Relaxed crystal structures

ZrMo2O8 (C2), relaxed in r2SCAN+rVV10:
{"group": "C2", "cell": {"a": 5.473, "b": 5.47, "c": 9.385, "beta": 91.22}, "sites": [["Zr", "2a", 0, 0, 0], ["Mo", "4c", 0.217, 0.2987, 0.2917], ["O", "4c", 0.2468, 0.2568, 0.0619], ["O", "4c", -0.0072, 0.0171, 0.2405], ["O", "4c", 0.9902, 0.5201, 0.2722], ["O", "4c", 0.2493, 0.2685, 0.4688]]}

ZrW2O8 (C2), relaxed in r2SCAN+rVV10:
{"group": "C2", "cell": {"a": 5.42, "b": 5.419, "c": 9.516, "beta": 90.89}, "sites": [["Zr", "2a", 0, 0, 0], ["W", "4c", 0.228, 0.2811, 0.294], ["O", "4c", 0.2473, 0.2555, 0.0636], ["O", "4c", 0.9976, 0.0098, 0.2419], ["O", "4c", 0.9939, 0.5143, 0.2711], ["O", "4c", 0.2493, 0.2633, 0.4712]]}

ZrWMoO8 (P21), relaxed in r2SCAN+rVV10:
{"group": "P2_1", "cell": {"a": 5.442, "b": 5.441, "c": 9.466, "beta": 91.1}, "sites": [["Zr", "2a", 0.7515, 0, 0], ["Mo", "2a", 0.9722, 0.2893, 0.2937], ["W", "2a", 0.4702, 0.7908, 0.291], ["O", "2a", 0.9847, 0.2685, 0.0617], ["O", "2a", 0.7433, 0.0132, 0.2409], ["O", "2a", 0.7448, 0.5178, 0.2789], ["O", "2a", 1.0083, 0.2588, 0.4685], ["O", "2a", 0.5087, 0.7447, 0.0637], ["O", "2a", 0.2472, 0.5143, 0.2405], ["O", "2a", 0.2393, 0.0182, 0.2634], ["O", "2a", 0.49, 0.7736, 0.4698]]}

ZrW2O8 (P21/m), relaxed in r2SCAN+rVV10:
{"group": "P2_1/m", "cell": {"a": 3.817, "b": 3.715, "c": 19.423, "beta": 94.5}, "sites": [["Zr", "2e", 0.7771, 0.75, 0.0659], ["W", "2e", 0.8946, 0.25, 0.2188], ["W", "2e", 0.423, 0.75, 0.4242], ["O", "2e", 0.2621, 0.75, 0.0277], ["O", "2e", 0.8034, 0.25, 0.1055], ["O", "2e", 0.836, 0.75, 0.1891], ["O", "2e", 0.3583, 0.25, 0.2074], ["O", "2e", 0.8951, 0.25, 0.3059], ["O", "2e", 0.4095, 0.75, 0.3373], ["O", "2e", 0.9595, 0.75, 0.4377], ["O", "2e", 0.4819, 0.25, 0.4514]]}

ZrW2O8 (P-1), relaxed in r2SCAN+rVV10:
{"group": "P-1", "cell": {"a": 3.844, "b": 3.775, "c": 19.334, "alpha": 85.79, "beta": 94.41, "gamma": 89.95}, "sites": [["Zr", "2i", 0.7767, 0.9152, 0.0712], ["W", "2i", 0.8987, 0.3552, 0.2206], ["W", "2i", 0.42, 0.7781, 0.4256], ["O", "2i", 0.2646, 0.8798, 0.037], ["O", "2i", 0.802, 0.3973, 0.1057], ["O", "2i", 0.8413, 0.8649, 0.1935], ["O", "2i", 0.359, 0.3588, 0.2092], ["O", "2i", 0.8978, 0.3223, 0.3082], ["O", "2i", 0.4115, 0.811, 0.3381], ["O", "2i", 0.9604, 0.7732, 0.4384], ["O", "2i", 0.4794, 0.2683, 0.4514]]}

ZrVReO8 (P21), relaxed in r2SCAN+rVV10:
{"group": "P2_1", "cell": {"a": 5.316, "b": 5.32, "c": 9.664, "beta": 91.1}, "sites": [["Zr", "2a", 0.7558, 0, -0.0002], ["V", "2a", 0.9568, 0.3039, 0.2834], ["Re", "2a", 0.4721, 0.7895, 0.284], ["O", "2a", 1.0397, 0.2139, 0.0672], ["O", "2a", 0.7429, 0.0022, 0.2371], ["O", "2a", 0.733, 0.5114, 0.2311], ["O", "2a", -0.0455, 0.3162, 0.4457], ["O", "2a", 0.4545, 0.8003, 0.0655], ["O", "2a", 0.2432, 0.5273, 0.2349], ["O", "2a", 0.249, 0.0223, 0.2979], ["O", "2a", 0.5367, 0.7223, 0.4512]]}

Zr2VW2ReO16 (P-1), relaxed in r2SCAN+rVV10:
{"group": "P-1", "cell": {"a": 5.342, "b": 5.334, "c": 19.307, "alpha": 92.18, "beta": 90.99, "gamma": 90.62}, "sites": [["Zr", "2i", 0.8392, 0.089, 0.0725], ["Zr", "2i", 0.3349, 0.5975, 0.0695], ["V", "2i", 0.6479, 0.8094, 0.2154], ["Re", "2i", 0.137, 0.3239, 0.2157], ["W", "2i", 0.6295, 0.3741, 0.4249], ["W", "2i", 0.1337, 0.8765, 0.4246], ["O", "2i", 0.5779, 0.3257, 0.0361], ["O", "2i", 0.0403, 0.7982, 0.033], ["O", "2i", 0.5679, 0.8602, 0.1062], ["O", "2i", 0.1215, 0.316, 0.1065], ["O", "2i", 0.8735, 0.0874, 0.1893], ["O", "2i", 0.3399, 0.5962, 0.1928], ["O", "2i", 0.3697, 0.1033, 0.2156], ["O", "2i", 0.8502, 0.5762, 0.1961], ["O", "2i", 0.6489, 0.8349, 0.2968], ["O", "2i", 0.0892, 0.371, 0.3012], ["O", "2i", 0.6028, 0.3493, 0.338], ["O", "2i", 0.14, 0.8684, 0.3375], ["O", "2i", 0.3768, 0.1189, 0.4436], ["O", "2i", 0.8717, 0.6233, 0.4364], ["O", "2i", 0.8746, 0.1207, 0.4488], ["O", "2i", 0.3675, 0.6146, 0.4504]]}

Zr2VW2ReO16 (Pm), relaxed in r2SCAN+rVV10:
{"group": "Pm", "cell": {"a": 9.613, "b": 5.998, "c": 5.388, "beta": 94.46}, "sites": [["Zr", "1a", 0, 0, 0], ["Zr", "1b", 0.4827, 0.5, -0.0202], ["V", "1a", 0.3378, 0, 0.2886], ["Re", "1b", 0.8348, 0.5, 0.3174], ["W", "1a", 0.6382, 0, 0.6678], ["W", "1b", 0.1451, 0.5, 0.6662], ["O", "1a", 0.1557, 0, 0.2797], ["O", "1a", 0.4066, 0, 0.5815], ["O", "2c", 0.3846, 0.243, 0.1435], ["O", "1b", 0.6541, 0.5, 0.2775], ["O", "1b", 0.8687, 0.5, 0.6336], ["O", "2c", 0.8796, 0.2492, 0.1798], ["O", "1a", 0.8271, 0, 0.7515], ["O", "1a", 0.641, 0, 0.3479], ["O", "2c", 0.5998, 0.2691, 0.8015], ["O", "1b", 0.3294, 0.5, 0.6774], ["O", "1b", 0.0832, 0.5, 0.3522], ["O", "2c", 0.0958, 0.249, 0.8176]]}

Zr2VW2ReO16 (P1), relaxed in r2SCAN+rVV10:
{"group": "P1", "cell": {"a": 6.962, "b": 6.885, "c": 7.429, "alpha": 116.46, "beta": 116.09, "gamma": 68.23}, "sites": [["Zr", "1a", 0.9802, 0.0198, 0.25], ["Zr", "1a", 0.0261, 0.966, 0.7486], ["V", "1a", 0.9363, 0.4909, 0.7435], ["Re", "1a", 0.0655, 0.4979, 0.2188], ["W", "1a", 0.5119, 0.0294, 0.7314], ["W", "1a", 0.5052, 0.9134, 0.2493], ["O", "1a", 0.977, 0.2008, 0.5703], ["O", "1a", 0.0237, 0.7759, 0.4083], ["O", "1a", 0.7995, 0.0229, 0.9236], ["O", "1a", 0.2139, 0.9741, 0.0796], ["O", "1a", 0.6814, 0.6046, 0.6596], ["O", "1a", 0.3389, 0.4062, 0.3053], ["O", "1a", 0.4016, 0.3055, 0.8147], ["O", "1a", 0.6126, 0.6383, 0.1415], ["O", "1a", 0.9666, 0.3529, 0.291], ["O", "1a", 0.0575, 0.6385, 0.7071], ["O", "1a", 0.651, 0.0454, 0.2056], ["O", "1a", 0.3524, 0.9194, 0.7841], ["O", "1a", 0.9821, 0.3175, 0.9312], ["O", "1a", 0.0085, 0.6779, 0.0526], ["O", "1a", 0.6876, -0.015, 0.5505], ["O", "1a", 0.3277, 0.9516, 0.4264]]}

Zr2VW2ReO16 (P-1), relaxed in r2SCAN+rVV10:
{"group": "P-1", "cell": {"a": 13.928, "b": 6.891, "c": 7.427, "alpha": 116.55, "beta": 116.23, "gamma": 67.57}, "sites": [["Zr", "2i", 0.2348, 0.0574, 0.2592], ["Zr", "2i", 0.2577, 1.0049, 0.7591], ["V", "2i", 0.2151, 0.5299, 0.7537], ["Re", "2i", 0.2755, 0.5364, 0.228], ["W", "2i", 0.0014, 0.0434, 0.739], ["W", "2i", 0.4976, 0.9391, 0.2584], ["O", "2i", 0.2358, 0.2396, 0.5841], ["O", "2i", 0.2599, 0.8144, 0.4215], ["O", "2i", 0.1443, 0.0589, 0.9308], ["O", "2i", 0.3518, 1.0106, 0.0886], ["O", "2i", 0.0877, 0.6491, 0.66], ["O", "2i", 0.413, 0.4387, 0.3062], ["O", "2i", 0.457, 0.3398, 0.8437], ["O", "2i", 0.0663, 0.6844, 0.1675], ["O", "2i", 0.2309, 0.3878, 0.3044], ["O", "2i", 0.2793, 0.6722, 0.7216], ["O", "2i", 0.0716, 0.0828, 0.2107], ["O", "2i", 0.423, 0.9474, 0.7891], ["O", "2i", 0.2326, 0.3573, 0.9399], ["O", "2i", 0.2483, 0.7158, 0.0613], ["O", "2i", 0.088, 0.0267, 0.5632], ["O", "2i", 0.4087, 0.9928, 0.4398]]}
